Relaxed surfaces of MnLiP (Pnma)

Miller indices refer to the conventional cell with roughly a = 8.2 Å, b = 4.1 Å, c = 5.8 Å. A slab's termination, or an adsorbate's site, needn't be the most stable one. Unless it was free, the lattice is the bulk crystal's, which may come from another functional.

A (011) slab (16 Li, 16 Mn and 16 P atoms), relaxed in r2SCAN:
48
Lattice="7.1302 0 0 0 8.1548 0 0 0 26.0796" pbc="T T F"
Li 1.727 0.963 7.096
Li 5.292 3.114 7.096
Mn 1.87 5.143 7.557
Mn 5.436 7.089 7.553
P 6.442 1.05 7.937
P 2.877 3.027 7.938
P 6.665 5.098 8.063
P 3.1 7.134 8.063
Mn 4.145 1.103 8.804
Mn 0.58 2.974 8.804
Li 4.286 4.929 8.932
Li 0.721 7.303 8.932
Li 6.514 0.94 10.476
Li 2.949 3.138 10.476
Mn 6.674 5.131 10.56
Mn 3.109 7.102 10.56
P 4.114 1.056 11.291
P 0.549 3.022 11.291
P 4.357 5.137 11.445
P 0.792 7.096 11.445
Mn 1.806 1.055 12.162
Mn 5.371 3.023 12.162
Li 1.94 5.009 12.248
Li 5.505 7.224 12.248
Li 4.203 0.931 13.832
Li 0.638 3.146 13.831
Mn 4.337 5.132 13.918
Mn 0.772 7.101 13.918
P 1.786 1.06 14.634
P 5.351 3.018 14.634
P 2.029 5.133 14.789
P 5.594 7.099 14.789
Mn 6.599 1.053 15.52
Mn 3.034 3.025 15.519
Li 6.759 5.017 15.603
Li 3.194 7.215 15.603
Li 1.857 0.852 17.148
Li 5.422 3.226 17.148
Mn 1.998 5.18 17.276
Mn 5.563 7.052 17.276
P 6.608 1.021 18.017
P 3.043 3.056 18.016
P 6.831 5.127 18.142
P 3.266 7.104 18.142
Mn 4.273 1.065 18.523
Mn 0.708 3.011 18.526
Li 4.416 5.04 18.983
Li 0.852 7.192 18.983

A (201) slab (16 Li, 16 Mn and 16 P atoms), relaxed in r2SCAN:
48
Lattice="4.0816 0 0 0 14.2556 0 0 0 26.1184" pbc="T T F"
Li 1.02 11.41 7.235
Li 3.061 7.823 7.28
Mn 3.061 0.617 7.418
Mn 1.02 4.172 7.48
P 1.02 1.763 7.906
P 3.061 5.329 7.956
P 1.02 9.092 8.089
P 3.061 12.616 8.147
Li 1.02 6.671 8.773
Mn 3.061 10.213 8.9
Li 3.061 2.98 8.957
Mn 1.02 13.736 8.964
Mn 3.061 5.413 10.446
Li 1.02 1.981 10.547
Mn 1.02 8.954 10.517
Li 3.061 12.564 10.685
P 1.02 6.558 11.274
P 3.061 10.079 11.356
P 1.02 13.894 11.437
P 3.061 3.165 11.484
Li 1.02 11.369 12.127
Mn 3.061 0.795 12.235
Li 3.061 7.73 12.242
Mn 1.02 4.332 12.282
Mn 3.061 10.185 13.837
Li 1.02 6.787 13.877
Mn 1.02 13.722 13.885
Li 3.061 3.147 13.993
P 1.02 11.351 14.635
P 3.061 0.623 14.683
P 1.02 4.438 14.763
P 3.061 7.958 14.845
Li 1.02 1.953 15.434
Mn 3.061 5.562 15.602
Li 3.061 12.535 15.572
Mn 1.02 9.104 15.673
Mn 3.061 0.781 17.156
Mn 1.02 4.304 17.219
Li 1.02 11.536 17.162
Li 3.061 7.846 17.346
P 1.02 1.901 17.972
P 3.061 5.425 18.03
P 1.02 9.188 18.163
P 3.061 12.753 18.213
Mn 3.061 10.345 18.639
Mn 1.02 13.899 18.701
Li 1.02 6.693 18.838
Li 3.061 3.107 18.884

A (010) slab (12 Li, 12 Mn and 12 P atoms), relaxed in r2SCAN:
36
Lattice="5.8464 0 0 0 8.1548 0 0 0 24.484" pbc="T T F"
Li 2.819 0.931 7.013
Li 0.104 5.008 7.013
P 4.23 3.057 7.158
P 4.54 7.134 7.158
Mn 5.491 1.103 7.498
Mn 3.279 5.181 7.498
P 1.335 1.047 9.176
Mn 2.859 2.986 9.161
Li 5.75 3.223 9.209
P 1.588 5.124 9.176
Mn 0.065 7.064 9.161
Li 3.019 7.3 9.209
Li 2.846 0.948 11.249
Mn 5.77 1.047 11.216
P 4.242 3.018 11.242
Li 0.077 5.025 11.249
Mn 2.999 5.125 11.216
P 4.528 7.096 11.242
Li 5.769 3.134 13.246
Li 3.001 7.211 13.246
P 1.319 1.064 13.253
Mn 2.847 3.035 13.279
P 1.604 5.141 13.253
Mn 0.076 7.112 13.279
Li 2.827 0.858 15.286
Mn 5.782 1.095 15.335
P 4.259 3.034 15.319
Li 0.096 4.936 15.286
Mn 2.988 5.172 15.335
P 4.51 7.112 15.319
Mn 2.566 2.977 16.996
Mn 0.357 7.054 16.996
P 1.306 1.024 17.338
P 1.617 5.101 17.338
Li 5.741 3.151 17.481
Li 3.028 7.228 17.481

A (101) slab (12 Li, 12 Mn and 12 P atoms), relaxed in r2SCAN:
36
Lattice="4.0816 0 0 0 10.034 0 0 0 27.5647" pbc="T T F"
Li 1.02 1.198 7.221
Li 1.02 5.907 7.288
P 1.02 3.505 7.399
Mn 3.061 4.206 8.441
P 3.061 6.742 8.561
Mn 3.061 9.077 8.714
P 1.02 0.055 9.415
Mn 1.02 2.645 9.618
Mn 1.02 7.539 9.676
Li 3.061 0.917 10.819
P 3.061 3.349 10.783
Li 3.061 5.888 10.927
Li 1.02 4.3 11.938
Li 1.02 9.398 11.987
P 1.02 6.894 12.081
Mn 3.061 2.622 13.141
Mn 3.061 7.704 13.218
P 3.061 0.163 13.268
P 1.02 3.428 14.297
Mn 1.02 5.921 14.347
Mn 1.02 0.969 14.425
P 3.061 6.731 15.484
Li 3.061 4.227 15.578
Li 3.061 9.326 15.627
Li 1.02 7.738 16.639
Li 1.02 2.674 16.747
P 1.02 0.242 16.782
Mn 3.061 0.945 17.947
Mn 3.061 6.088 17.89
P 3.061 3.536 18.15
Mn 1.02 4.549 18.85
P 1.02 6.884 19.005
Mn 1.02 9.418 19.124
P 3.061 0.086 20.166
Li 3.061 2.394 20.344
Li 3.061 7.718 20.279

A (101) slab (24 Li, 24 Mn and 24 P atoms), relaxed in r2SCAN:
72
Lattice="8.1632 0 0 0 10.034 0 0 0 29.5041" pbc="T T F"
Li 3.06 5.608 7.855
Li 7.141 5.598 7.87
P 1.019 6.907 8.329
P 5.101 6.907 8.329
Li 1.019 9.369 8.256
Li 5.101 9.369 8.256
P 3.06 0.158 9.539
P 7.142 0.157 9.539
Mn 3.06 7.73 9.471
Mn 7.142 7.731 9.47
Mn 3.06 2.511 9.628
Mn 7.142 2.51 9.629
P 1.019 3.449 10.399
P 5.101 3.449 10.399
Mn 1.019 5.963 10.518
Mn 5.101 5.963 10.518
Mn 1.019 0.949 10.664
Mn 5.101 0.949 10.664
P 3.06 6.733 11.716
P 7.142 6.733 11.715
Li 3.06 4.284 11.794
Li 7.142 4.285 11.794
Li 3.06 9.31 11.914
Li 7.142 9.31 11.914
Li 1.019 7.692 12.87
Li 5.101 7.692 12.87
Li 1.019 2.773 12.962
Li 5.101 2.773 12.962
P 1.019 0.265 13.057
P 5.101 0.265 13.057
Mn 3.06 6.025 14.097
Mn 7.142 6.025 14.097
Mn 3.06 1.082 14.196
Mn 7.142 1.082 14.196
P 3.06 3.571 14.262
P 7.142 3.571 14.262
P 1.019 6.832 15.242
P 5.101 6.832 15.242
Mn 1.019 9.321 15.308
Mn 5.101 9.321 15.308
Mn 1.019 4.378 15.407
Mn 5.101 4.378 15.407
P 3.06 0.104 16.447
P 7.142 0.104 16.447
Li 3.06 7.63 16.542
Li 7.142 7.63 16.542
Li 3.06 2.711 16.634
Li 7.142 2.711 16.635
Li 1.02 1.093 17.59
Li 5.101 1.093 17.59
Li 1.02 6.118 17.71
Li 5.101 6.118 17.71
P 1.02 3.67 17.788
P 5.101 3.67 17.789
Mn 3.06 9.454 18.841
Mn 7.142 9.454 18.841
Mn 3.06 4.44 18.986
Mn 7.142 4.44 18.986
P 3.061 6.954 19.105
P 7.142 6.954 19.105
Mn 1.02 7.892 19.876
Mn 5.101 7.893 19.875
P 1.02 0.211 19.965
P 5.101 0.212 19.965
Mn 1.02 2.673 20.033
Mn 5.101 2.672 20.034
Li 3.061 1.034 21.248
Li 7.142 1.034 21.248
P 3.061 3.495 21.175
P 7.142 3.495 21.175
Li 5.101 4.808 21.629
Li 1.02 4.791 21.654
